Relaxed structures from a DFT study of the reaction H(g) + NH2* → NH* + H2(g) (abstraction by a radical) at a surface C atom at a step's edge on otherwise H-covered 4H-SiC(0001) with bilayer steps

They can include metastable forms and reference structures, such as a clean host or a free molecule. Learned potentials proposed many of the starting structures, and made any amorphous part.

A slab (C80H64NSi80, net moment 1 μB), relaxed in r2SCAN+rVV10 with the first 96 atoms held:
225
Lattice="12.2996 0 0 0 21.3035 0 0 0 20" pbc="T T F"
H 0 1.775 6
H 3.075 1.775 6
H 6.15 1.775 6
H 9.225 1.775 6
H 1.537 4.438 6
H 4.612 4.438 6
H 7.687 4.438 6
H 10.762 4.438 6
H 0 7.101 6
H 3.075 7.101 6
H 6.15 7.101 6
H 9.225 7.101 6
H 1.537 9.764 6
H 4.612 9.764 6
H 7.687 9.764 6
H 10.762 9.764 6
H 0 12.427 6
H 3.075 12.427 6
H 6.15 12.427 6
H 9.225 12.427 6
H 1.537 15.09 6
H 4.612 15.09 6
H 7.687 15.09 6
H 10.762 15.09 6
H 0 17.753 6
H 3.075 17.753 6
H 6.15 17.753 6
H 9.225 17.753 6
H 1.537 20.416 6
H 4.612 20.416 6
H 7.687 20.416 6
H 10.762 20.416 6
C 0 1.775 7.08
C 3.075 1.775 7.08
C 6.15 1.775 7.08
C 9.225 1.775 7.08
C 1.537 4.438 7.08
C 4.612 4.438 7.08
C 7.687 4.438 7.08
C 10.762 4.438 7.08
C 0 7.101 7.08
C 3.075 7.101 7.08
C 6.15 7.101 7.08
C 9.225 7.101 7.08
C 1.537 9.764 7.08
C 4.612 9.764 7.08
C 7.687 9.764 7.08
C 10.762 9.764 7.08
C 0 12.427 7.08
C 3.075 12.427 7.08
C 6.15 12.427 7.08
C 9.225 12.427 7.08
C 1.537 15.09 7.08
C 4.612 15.09 7.08
C 7.687 15.09 7.08
C 10.762 15.09 7.08
C 0 17.753 7.08
C 3.075 17.753 7.08
C 6.15 17.753 7.08
C 9.225 17.753 7.08
C 1.537 20.416 7.08
C 4.612 20.416 7.08
C 7.687 20.416 7.08
C 10.762 20.416 7.08
Si 0 0 7.707
Si 3.075 0 7.707
Si 6.15 0 7.707
Si 9.225 0 7.707
Si 1.537 2.663 7.707
Si 4.612 2.663 7.707
Si 7.687 2.663 7.707
Si 10.762 2.663 7.707
Si 0 5.326 7.707
Si 3.075 5.326 7.707
Si 6.15 5.326 7.707
Si 9.225 5.326 7.707
Si 1.537 7.989 7.707
Si 4.612 7.989 7.707
Si 7.687 7.989 7.707
Si 10.762 7.989 7.707
Si 0 10.652 7.707
Si 3.075 10.652 7.707
Si 6.15 10.652 7.707
Si 9.225 10.652 7.707
Si 1.537 13.315 7.707
Si 4.612 13.315 7.707
Si 7.687 13.315 7.707
Si 10.762 13.315 7.707
Si 0 15.978 7.707
Si 3.075 15.978 7.707
Si 6.15 15.978 7.707
Si 9.225 15.978 7.707
Si 1.537 18.641 7.707
Si 4.612 18.641 7.707
Si 7.687 18.641 7.707
Si 10.762 18.641 7.707
C -0.001 0.005 9.546
C 3.074 0.005 9.546
C 6.149 0.005 9.546
C 9.224 0.006 9.546
C 1.536 2.647 9.578
C 4.611 2.647 9.578
C 7.686 2.648 9.578
C 10.761 2.648 9.578
C 3.074 5.293 9.601
C 6.148 5.295 9.601
C 9.223 5.296 9.601
C 12.298 5.295 9.601
C 1.536 7.966 9.604
C 4.61 7.967 9.607
C 7.684 7.968 9.604
C 10.76 7.968 9.603
C 0.001 10.642 9.611
C 3.076 10.647 9.615
C 9.223 10.644 9.611
C 6.153 10.655 9.618
C 1.535 13.323 9.586
C 4.615 13.321 9.603
C 7.699 13.328 9.575
C 10.765 13.32 9.595
C 0 15.995 9.599
C 3.075 15.995 9.599
C 6.151 15.995 9.6
C 9.228 15.997 9.599
C 1.537 18.676 9.649
C 4.613 18.676 9.649
C 7.688 18.677 9.649
C 10.763 18.677 9.649
Si 3.074 1.753 10.172
Si 6.149 1.754 10.172
Si 9.224 1.755 10.172
Si 12.298 1.754 10.172
Si 1.535 4.397 10.229
Si 4.611 4.396 10.229
Si 7.686 4.398 10.229
Si 10.76 4.399 10.23
Si 3.071 7.061 10.232
Si 6.148 7.063 10.23
Si 9.222 7.066 10.233
Si 12.297 7.065 10.233
Si 1.54 9.743 10.247
Si 4.619 9.748 10.234
Si 7.683 9.747 10.246
Si 10.761 9.745 10.244
Si 0.003 12.431 10.204
Si 3.07 12.436 10.218
Si 9.223 12.433 10.202
Si 6.169 12.45 10.223
Si 1.538 15.099 10.211
Si 4.613 15.101 10.218
Si 7.691 15.099 10.208
Si 10.763 15.101 10.213
Si 0 17.771 10.244
Si 3.075 17.77 10.244
Si 6.151 17.77 10.244
Si 9.226 17.771 10.244
Si 1.537 20.494 10.256
Si 4.612 20.494 10.256
Si 7.687 20.494 10.256
Si 10.761 20.495 10.256
H 0.007 12.463 11.697
H 3 12.495 11.701
H 9.216 12.468 11.694
H 6.274 12.559 11.691
H 1.536 15.087 11.701
H 4.611 15.104 11.707
H 7.693 15.084 11.698
H 10.763 15.093 11.704
H 0 17.737 11.736
H 3.074 17.736 11.736
H 6.151 17.737 11.736
H 9.225 17.738 11.736
C 3.073 1.582 12.047
C 6.148 1.583 12.048
C 9.223 1.585 12.048
C 12.296 1.583 12.047
C 1.531 4.283 12.116
C 4.609 4.284 12.117
C 7.684 4.29 12.117
C 10.758 4.291 12.117
C 3.065 6.966 12.12
C 6.14 6.98 12.119
C 9.219 6.991 12.122
C 12.293 6.987 12.122
C 1.537 9.622 12.126
C 7.673 9.632 12.124
C 10.756 9.634 12.121
C 4.583 9.656 12.137
Si 1.535 0.514 12.346
Si 4.611 0.514 12.346
Si 7.686 0.515 12.346
Si 10.759 0.514 12.346
H 7.653 10.645 12.548
H 10.758 10.648 12.544
H 1.555 10.634 12.555
Si 3.07 3.355 12.719
Si 6.147 3.356 12.719
Si 9.222 3.359 12.719
Si 12.294 3.356 12.719
Si 1.524 6.069 12.734
Si 4.606 6.069 12.735
Si 7.685 6.08 12.734
Si 10.756 6.082 12.734
N 4.682 10.956 12.708
Si 3.058 8.725 12.754
Si 6.15 8.746 12.75
Si 9.217 8.769 12.752
Si 12.292 8.764 12.752
H 4.293 10.946 13.66
H 1.535 21.198 13.698
H 4.611 21.199 13.698
H 7.686 21.199 13.698
H 10.759 21.199 13.698
H 3.071 3.347 14.209
H 6.147 3.347 14.209
H 9.221 3.349 14.209
H 12.294 3.346 14.209
H 1.528 6.082 14.226
H 4.608 6.085 14.226
H 7.68 6.092 14.226
H 10.756 6.09 14.226
H 3.102 8.785 14.245
H 6.106 8.78 14.239
H 9.218 8.769 14.243
H 12.293 8.765 14.243
